Relaxed structures: P4/nmm LaOCl(001) on I-42d CuInSe2(101)

7 cells of LaOCl(001) on 3 of CuInSe2(101), with [110] along [010]; the film is strained by −0.2% and −4.1% in the plane and +2.7% along its normal. The learned potential PET-MAD placed the film on the substrate, for up to three pairs of terminations. DFT then relaxed up to 6 Å on each side of the interface, with the rest of the substrate held and the rest of the film rigid, and the same atoms of each slab alone.

The interface (42 Cl, 30 Cu, 30 In, 42 La, 42 O and 60 Se atoms), relaxed in r2SCAN+rVV10:
246
Lattice="5.7861 0 0 -2.893 19.4621 0 0 0 60.48" pbc="T T F"
Se 1.385 5.8 6.654
Se -1.508 12.288 6.654
Se 1.385 18.775 6.654
Se 4.601 3.359 7.822
Se 1.708 9.846 7.822
Se -1.185 16.334 7.822
In 3.33 1.174 8.03
In 0.437 7.661 8.03
In 3.33 14.148 8.03
In 2.916 5.156 8.596
In 0.023 11.643 8.596
In 2.916 18.131 8.596
Se 1.321 0.78 9.557
Se 4.214 7.267 9.557
Se 1.321 13.754 9.557
Cu -0.144 2.715 9.879
Cu 2.749 9.202 9.879
Cu -0.144 15.69 9.879
Se 1.292 4.567 10.591
Se -1.601 11.055 10.591
Se 1.292 17.542 10.591
Cu 2.911 0.029 11.221
Cu 0.018 6.517 11.221
Cu 2.911 13.004 11.221
Se 4.328 1.921 11.748
Se 1.434 8.408 11.748
Se -1.458 14.896 11.748
In 2.893 3.944 12.543
In 0 10.431 12.543
In 2.893 16.919 12.543
Se 4.514 5.888 13.19
Se 1.621 12.376 13.19
Se -1.272 18.863 13.19
In 0 1.345 13.837
In 2.893 7.833 13.837
In 0 14.32 13.837
Se 1.446 3.367 14.641
Se -1.446 9.855 14.641
Se 1.446 16.342 14.641
Cu 0 5.234 15.132
Cu 2.893 11.721 15.132
Cu 0 18.209 15.132
Se 4.165 0.691 15.78
Se 1.272 7.178 15.78
Se -1.621 13.666 15.78
Cu 2.893 2.635 16.427
Cu 0 9.123 16.427
Cu 2.893 15.61 16.427
Se 4.34 4.502 16.918
Se 1.446 10.989 16.918
Se -1.446 17.476 16.918
In 0 0.037 17.722
In 2.893 6.524 17.722
In 0 13.011 17.722
Se 1.621 1.981 18.369
Se 4.514 8.469 18.369
Se 1.621 14.956 18.369
In 0 3.925 19.016
In 2.893 10.413 19.016
In 0 16.9 19.016
Se 1.446 5.948 19.82
Se -1.446 12.435 19.82
Se 1.446 18.922 19.82
Cu 2.893 1.327 20.311
Cu 0 7.814 20.311
Cu 2.893 14.302 20.311
Se 4.165 3.271 20.958
Se 1.272 9.759 20.958
Se -1.621 16.246 20.958
Cu 2.893 5.216 21.606
Cu 0 11.703 21.606
Cu 2.893 18.19 21.606
Se 1.446 0.595 22.097
Se 4.34 7.082 22.097
Se 1.446 13.569 22.097
In 0 2.617 22.9
In 2.893 9.104 22.9
In 0 15.592 22.9
Se 1.621 4.561 23.548
Se -1.272 11.049 23.548
Se 1.621 17.536 23.548
In 2.893 0.018 24.195
In 0 6.506 24.195
In 2.893 12.993 24.195
Se 4.34 2.041 24.999
Se 1.446 8.528 24.999
Se -1.446 15.015 24.999
Cu 2.893 3.907 25.49
Cu 0 10.395 25.49
Cu 2.893 16.882 25.49
Se 4.165 5.851 26.137
Se 1.272 12.339 26.137
Se -1.621 18.826 26.137
Cu 0.013 1.312 26.766
Cu 2.907 7.8 26.761
Cu 0.008 14.287 26.776
Se 1.462 3.165 27.27
Se 4.339 9.661 27.253
Se 1.433 16.157 27.269
In -0.005 5.158 28.073
In 2.857 11.632 28.086
In -0.038 18.137 28.103
Se -1.402 13.677 28.638
Se 4.465 0.68 28.669
Se 1.572 7.165 28.657
In 2.85 2.616 29.43
In -0.089 9.069 29.412
In 2.732 15.57 29.475
Se 4.275 4.718 30.173
Se 1.306 11.189 30.152
Cu 0.227 13.452 30.248
Se -1.618 17.697 30.164
Cu 0.324 0.584 30.305
Cu 3.207 7.03 30.286
Cu 0.063 3.278 30.976
Cu 2.897 9.806 31.007
Cu -0.062 16.273 30.999
Se 1.718 1.885 31.602
Se 4.54 8.38 31.581
Se 1.509 14.79 31.595
Cl 0.13 18.159 34.241
Cl 3.044 4.283 34.259
Cl 0.206 6.987 34.323
Cl 2.927 9.868 34.29
Cl 0.107 12.587 34.254
Cl 0.008 1.456 34.354
Cl 3.158 15.422 34.368
La 3.015 1.479 35.709
La 0.122 4.261 35.716
La 3.017 7.032 35.715
La 0.131 9.826 35.711
La 3.027 12.61 35.716
La 0.136 15.391 35.718
La 3.023 18.164 35.726
O 4.465 8.434 36.947
O 1.571 0.092 36.963
O 4.454 0.091 36.972
O 1.568 2.872 36.955
O 4.455 2.873 36.967
O 1.579 5.65 36.971
O 4.467 5.651 36.966
O 1.574 8.434 36.963
O -1.321 11.214 36.956
O 1.57 11.215 36.962
O -1.304 13.992 36.971
O 1.583 13.993 36.957
O -1.302 16.778 36.981
O 1.582 16.776 36.968
La 0.121 1.483 38.214
La 3.017 4.259 38.222
La 0.127 7.044 38.213
La 3.021 9.823 38.212
La 0.132 12.604 38.219
La 3.03 15.385 38.219
La 0.13 18.167 38.229
Cl 3.022 1.482 39.575
Cl 0.129 4.263 39.575
Cl 3.022 7.043 39.575
Cl 0.129 9.823 39.575
Cl 3.022 12.604 39.575
Cl 0.129 15.384 39.575
Cl 3.022 18.164 39.575
Cl 0.13 1.484 41.421
Cl 3.023 4.264 41.421
Cl 0.13 7.045 41.421
Cl 3.023 9.825 41.421
Cl 0.13 12.605 41.421
Cl 3.023 15.386 41.421
Cl 0.13 18.166 41.421
La 3.02 1.484 42.782
La 0.127 4.264 42.782
La 3.02 7.045 42.782
La 0.127 9.825 42.782
La 3.02 12.605 42.782
La 0.127 15.386 42.782
La 3.02 18.166 42.782
O 1.572 0.094 44.035
O 4.466 0.094 44.035
O 1.573 2.874 44.035
O 4.465 2.874 44.035
O 1.572 5.655 44.035
O 4.466 5.655 44.035
O 1.573 8.435 44.035
O 4.465 8.435 44.035
O -1.32 11.215 44.035
O 1.572 11.215 44.035
O -1.321 13.995 44.035
O 1.573 13.995 44.035
O -1.32 16.776 44.035
O 1.572 16.776 44.035
La 0.127 1.486 45.288
La 3.021 4.266 45.288
La 0.128 7.046 45.288
La 3.02 9.826 45.288
La 0.128 12.607 45.288
La 3.021 15.387 45.288
La 0.127 18.167 45.288
Cl 3.022 1.482 46.65
Cl 0.129 4.263 46.65
Cl 3.022 7.043 46.65
Cl 0.129 9.823 46.65
Cl 3.022 12.604 46.65
Cl 0.129 15.384 46.65
Cl 3.022 18.164 46.65
Cl 0.13 1.484 48.496
Cl 3.023 4.264 48.496
Cl 0.13 7.045 48.496
Cl 3.023 9.825 48.496
Cl 0.13 12.605 48.496
Cl 3.023 15.386 48.496
Cl 0.13 18.166 48.496
La 3.022 1.485 49.872
La 0.129 4.266 49.872
La 3.022 7.046 49.872
La 0.129 9.826 49.872
La 3.022 12.606 49.872
La 0.129 15.387 49.872
La 3.022 18.167 49.872
O 1.577 0.095 51.12
O 4.471 0.093 51.123
O 1.578 2.873 51.123
O 4.47 2.876 51.12
O 1.577 5.656 51.12
O 4.471 5.654 51.123
O 1.578 8.434 51.123
O 4.47 8.436 51.12
O -1.315 11.214 51.123
O 1.577 11.217 51.12
O -1.316 13.997 51.12
O 1.578 13.995 51.123
O -1.315 16.775 51.123
O 1.577 16.777 51.12
La 0.13 1.487 52.374
La 3.023 4.267 52.374
La 0.13 7.047 52.374
La 3.023 9.827 52.374
La 0.13 12.608 52.374
La 3.023 15.388 52.374
La 0.13 18.168 52.374
Cl 3.021 1.482 53.82
Cl 0.128 4.263 53.82
Cl 3.021 7.043 53.82
Cl 0.128 9.823 53.82
Cl 3.021 12.604 53.82
Cl 0.128 15.384 53.82
Cl 3.021 18.164 53.82

The strained slab of P4/nmm LaOCl(001) alone (42 Cl, 42 La and 42 O atoms), relaxed in r2SCAN+rVV10:
126
Lattice="5.7861 0 0 -2.893 19.4621 0 0 0 33.6" pbc="T T F"
Cl 0.127 1.482 7.013
Cl 3.02 4.263 7.013
Cl 0.127 7.043 7.013
Cl 3.02 9.823 7.013
Cl 0.127 12.604 7.013
Cl 3.02 15.384 7.013
Cl 0.127 18.164 7.013
La 3.018 1.484 8.463
La 0.125 4.264 8.463
La 3.018 7.045 8.463
La 0.125 9.825 8.463
La 3.018 12.605 8.463
La 0.125 15.386 8.463
La 3.018 18.166 8.463
O 1.573 0.092 9.713
O 4.464 0.093 9.714
O 1.571 2.873 9.714
O 4.466 2.873 9.713
O 1.573 5.653 9.713
O 4.464 5.653 9.714
O 1.571 8.434 9.714
O 4.466 8.433 9.713
O -1.321 11.214 9.714
O 1.573 11.214 9.713
O -1.32 13.994 9.713
O 1.571 13.994 9.714
O -1.322 16.774 9.714
O 1.573 16.774 9.713
La 0.126 1.483 10.964
La 3.019 4.263 10.964
La 0.126 7.044 10.964
La 3.019 9.824 10.964
La 0.126 12.604 10.964
La 3.019 15.385 10.964
La 0.126 18.165 10.964
Cl 3.019 1.481 12.342
Cl 0.126 4.262 12.342
Cl 3.019 7.042 12.342
Cl 0.126 9.822 12.342
Cl 3.019 12.603 12.342
Cl 0.126 15.383 12.342
Cl 3.019 18.163 12.342
Cl 0.127 1.483 14.188
Cl 3.02 4.263 14.188
Cl 0.127 7.044 14.188
Cl 3.02 9.824 14.188
Cl 0.127 12.604 14.188
Cl 3.02 15.385 14.188
Cl 0.127 18.165 14.188
La 3.017 1.483 15.549
La 0.124 4.263 15.549
La 3.017 7.043 15.549
La 0.124 9.824 15.549
La 3.017 12.604 15.549
La 0.124 15.384 15.549
La 3.017 18.165 15.549
O 1.569 0.093 16.801
O 4.463 0.093 16.802
O 1.57 2.873 16.802
O 4.462 2.873 16.801
O 1.569 5.654 16.801
O 4.463 5.654 16.802
O 1.57 8.434 16.802
O 4.462 8.434 16.801
O -1.323 11.214 16.802
O 1.569 11.214 16.801
O -1.324 13.994 16.801
O 1.57 13.994 16.802
O -1.323 16.775 16.802
O 1.569 16.775 16.801
La 0.125 1.484 18.055
La 3.018 4.265 18.055
La 0.125 7.045 18.055
La 3.018 9.825 18.055
La 0.125 12.606 18.055
La 3.018 15.386 18.055
La 0.125 18.166 18.055
Cl 3.019 1.481 19.416
Cl 0.126 4.262 19.416
Cl 3.019 7.042 19.416
Cl 0.126 9.822 19.416
Cl 3.019 12.603 19.416
Cl 0.126 15.383 19.416
Cl 3.019 18.163 19.416
Cl 0.127 1.483 21.262
Cl 3.02 4.263 21.262
Cl 0.127 7.044 21.262
Cl 3.02 9.824 21.262
Cl 0.127 12.604 21.262
Cl 3.02 15.385 21.262
Cl 0.127 18.165 21.262
La 3.02 1.484 22.639
La 0.127 4.264 22.639
La 3.02 7.045 22.639
La 0.127 9.825 22.639
La 3.02 12.605 22.639
La 0.127 15.386 22.639
La 3.02 18.166 22.639
O 1.574 0.094 23.887
O 4.468 0.092 23.889
O 1.575 2.872 23.889
O 4.467 2.874 23.887
O 1.574 5.655 23.887
O 4.468 5.653 23.889
O 1.575 8.433 23.889
O 4.467 8.435 23.887
O -1.318 11.213 23.889
O 1.574 11.216 23.887
O -1.319 13.996 23.887
O 1.575 13.994 23.889
O -1.318 16.774 23.889
O 1.574 16.776 23.887
La 0.127 1.486 25.14
La 3.02 4.266 25.14
La 0.127 7.046 25.14
La 3.02 9.826 25.14
La 0.127 12.607 25.14
La 3.02 15.387 25.14
La 0.127 18.167 25.14
Cl 3.018 1.481 26.587
Cl 0.125 4.261 26.587
Cl 3.018 7.042 26.587
Cl 0.125 9.822 26.587
Cl 3.018 12.602 26.587
Cl 0.125 15.383 26.587
Cl 3.018 18.163 26.587

The interface (42 Cl, 30 Cu, 30 In, 42 La, 42 O and 60 Se atoms), relaxed in r2SCAN+rVV10:
246
Lattice="5.7861 0 0 -2.893 19.4621 0 0 0 60.48" pbc="T T F"
Se 1.609 2.059 6.679
Se 4.502 8.546 6.679
Se 1.609 15.033 6.679
Cu 0.001 0.679 7.453
Cu 2.894 7.167 7.453
Cu 0.001 13.654 7.453
Cu 0.295 3.376 8.047
Cu 3.188 9.863 8.047
Cu 0.295 16.351 8.047
Se 1.304 5.729 8.227
Se -1.589 12.217 8.227
Se 1.304 18.704 8.227
In 2.776 1.387 8.871
In -0.118 7.874 8.871
In 2.775 14.361 8.871
Se 4.431 3.284 9.685
Se 1.538 9.772 9.685
Se -1.355 16.259 9.685
In 2.871 5.309 10.275
In -0.022 11.796 10.275
In 2.871 18.284 10.275
Se 1.455 0.802 11.077
Se 4.348 7.289 11.077
Se 1.455 13.777 11.077
Cu 0 2.654 11.569
Cu 2.893 9.141 11.569
Cu 0 15.628 11.569
Se 1.272 4.598 12.216
Se -1.621 11.085 12.216
Se 1.272 17.573 12.216
Cu 2.893 0.055 12.864
Cu 0 6.542 12.864
Cu 2.893 13.03 12.864
Se 4.34 1.921 13.355
Se 1.446 8.409 13.355
Se -1.446 14.896 13.355
In 2.893 3.944 14.158
In 0 10.431 14.158
In 2.893 16.919 14.158
Se 4.514 5.888 14.806
Se 1.621 12.376 14.806
Se -1.272 18.863 14.806
In 0 1.345 15.453
In 2.893 7.833 15.453
In 0 14.32 15.453
Se 1.446 3.367 16.257
Se -1.446 9.855 16.257
Se 1.446 16.342 16.257
Cu 0 5.234 16.748
Cu 2.893 11.721 16.748
Cu 0 18.209 16.748
Se 4.165 0.691 17.395
Se 1.272 7.178 17.395
Se -1.621 13.666 17.395
Cu 2.893 2.635 18.043
Cu 0 9.123 18.043
Cu 2.893 15.61 18.043
Se 4.34 4.502 18.534
Se 1.446 10.989 18.534
Se -1.446 17.476 18.534
In 0 0.037 19.337
In 2.893 6.524 19.337
In 0 13.011 19.337
Se 1.621 1.981 19.985
Se 4.514 8.469 19.985
Se 1.621 14.956 19.985
In 0 3.925 20.632
In 2.893 10.413 20.632
In 0 16.9 20.632
Se 1.446 5.948 21.436
Se -1.446 12.435 21.436
Se 1.446 18.922 21.436
Cu 2.893 1.327 21.927
Cu 0 7.814 21.927
Cu 2.893 14.302 21.927
Se 4.165 3.271 22.574
Se 1.272 9.759 22.574
Se -1.621 16.246 22.574
Cu 2.893 5.216 23.221
Cu 0 11.703 23.221
Cu 2.893 18.19 23.221
Se 1.446 0.595 23.712
Se 4.34 7.082 23.712
Se 1.446 13.569 23.712
In 0 2.617 24.516
In 2.893 9.104 24.516
In 0 15.592 24.516
Se 1.621 4.561 25.163
Se -1.272 11.049 25.163
Se 1.621 17.536 25.163
In 2.893 0.018 25.811
In 0 6.506 25.811
In 2.893 12.993 25.811
Se 4.316 2.041 26.609
Se 1.426 8.53 26.61
Se -1.436 15.001 26.622
Cu 2.867 3.92 27.145
Cu -0.017 10.403 27.142
Cu 2.913 16.884 27.108
Se 4.159 5.868 27.736
Se 1.281 12.352 27.753
Se -1.577 18.819 27.753
Cu -0.123 1.189 28.427
Cu 2.731 7.694 28.477
Cu -0.115 14.205 28.496
Se 1.271 3.155 28.784
Se 4.167 9.661 28.788
Se 1.395 16.114 28.817
In -0.03 5.267 29.741
In 2.91 11.794 29.743
In 0.125 18.259 29.69
In 3.239 2.707 30.347
In 0.344 9.244 30.358
In 3.397 15.759 30.376
Se 4.657 0.614 30.517
Se 1.643 7.073 30.519
Se -1.152 13.552 30.553
Se 4.012 4.75 31.548
Se -1.401 17.684 31.641
Se 1.418 11.076 31.679
Cl 2.742 1.271 34.205
Cl 2.753 6.828 34.284
Cl -0.228 9.527 34.256
Cl 2.838 12.459 34.322
Cl -0.119 15.126 34.272
Cl 0 4.005 34.355
Cl 2.62 17.933 34.351
La -0.137 1.255 35.701
La 2.763 4.032 35.702
La -0.13 6.806 35.704
La 2.759 9.589 35.681
La -0.14 12.387 35.694
La 2.748 15.158 35.717
La -0.148 17.93 35.689
O 4.208 2.639 36.949
O 1.309 8.206 36.944
O -1.583 10.982 36.94
O 1.308 10.982 36.924
O -1.591 19.326 36.94
O 1.292 19.329 36.95
O 1.323 2.636 36.964
O 1.324 5.424 36.967
O 4.213 5.423 36.953
O 4.2 8.205 36.951
O -1.578 13.765 36.968
O 1.308 13.764 36.962
O -1.592 16.547 36.953
O 1.291 16.545 36.966
La 2.755 1.25 38.206
La -0.129 4.031 38.202
La 2.761 6.816 38.203
La -0.137 9.596 38.191
La 2.755 12.368 38.195
La -0.142 15.156 38.214
La 2.745 17.939 38.196
Cl -0.138 1.253 39.567
Cl 2.755 4.033 39.567
Cl -0.138 6.813 39.567
Cl 2.755 9.594 39.567
Cl -0.138 12.374 39.567
Cl 2.755 15.154 39.567
Cl -0.138 17.935 39.567
Cl 2.756 1.254 41.413
Cl -0.137 4.035 41.413
Cl 2.756 6.815 41.413
Cl -0.137 9.595 41.413
Cl 2.756 12.376 41.413
Cl -0.137 15.156 41.413
Cl 2.756 17.936 41.413
La -0.14 1.254 42.774
La 2.753 4.035 42.774
La -0.14 6.815 42.774
La 2.753 9.595 42.774
La -0.14 12.376 42.774
La 2.753 15.156 42.774
La -0.14 17.936 42.774
O 1.305 2.645 44.027
O 4.2 2.644 44.027
O 1.307 5.425 44.027
O 4.199 5.425 44.027
O 1.306 8.205 44.027
O 4.2 8.205 44.027
O -1.587 10.986 44.027
O 1.307 10.985 44.027
O -1.586 13.766 44.027
O 1.306 13.766 44.027
O -1.587 16.546 44.027
O 1.307 16.546 44.027
O -1.586 19.326 44.027
O 1.305 19.326 44.027
La 2.754 1.256 45.28
La -0.139 4.036 45.28
La 2.754 6.816 45.28
La -0.139 9.597 45.28
La 2.754 12.377 45.28
La -0.139 15.157 45.28
La 2.754 17.938 45.28
Cl -0.138 1.253 46.642
Cl 2.755 4.033 46.642
Cl -0.138 6.813 46.642
Cl 2.755 9.594 46.642
Cl -0.138 12.374 46.642
Cl 2.755 15.154 46.642
Cl -0.138 17.935 46.642
Cl 2.756 1.254 48.488
Cl -0.137 4.035 48.488
Cl 2.756 6.815 48.488
Cl -0.137 9.595 48.488
Cl 2.756 12.376 48.488
Cl -0.137 15.156 48.488
Cl 2.756 17.936 48.488
La -0.137 1.255 49.864
La 2.756 4.036 49.864
La -0.137 6.816 49.864
La 2.756 9.596 49.864
La -0.137 12.377 49.864
La 2.756 15.157 49.864
La -0.137 17.937 49.864
O 1.31 2.646 51.112
O 4.204 2.644 51.115
O 1.311 5.424 51.115
O 4.203 5.426 51.112
O 1.31 8.207 51.112
O 4.204 8.204 51.115
O -1.583 10.987 51.112
O 1.311 10.985 51.115
O -1.582 13.765 51.115
O 1.31 13.767 51.112
O -1.583 16.547 51.112
O 1.311 16.545 51.115
O -1.582 19.326 51.115
O 1.31 19.328 51.112
La 2.756 1.257 52.366
La -0.137 4.037 52.366
La 2.756 6.817 52.366
La -0.137 9.598 52.366
La 2.756 12.378 52.366
La -0.137 15.158 52.366
La 2.756 17.939 52.366
Cl -0.139 1.252 53.812
Cl 2.754 4.033 53.812
Cl -0.139 6.813 53.812
Cl 2.754 9.594 53.812
Cl -0.139 12.374 53.812
Cl 2.754 15.154 53.812
Cl -0.139 17.934 53.812
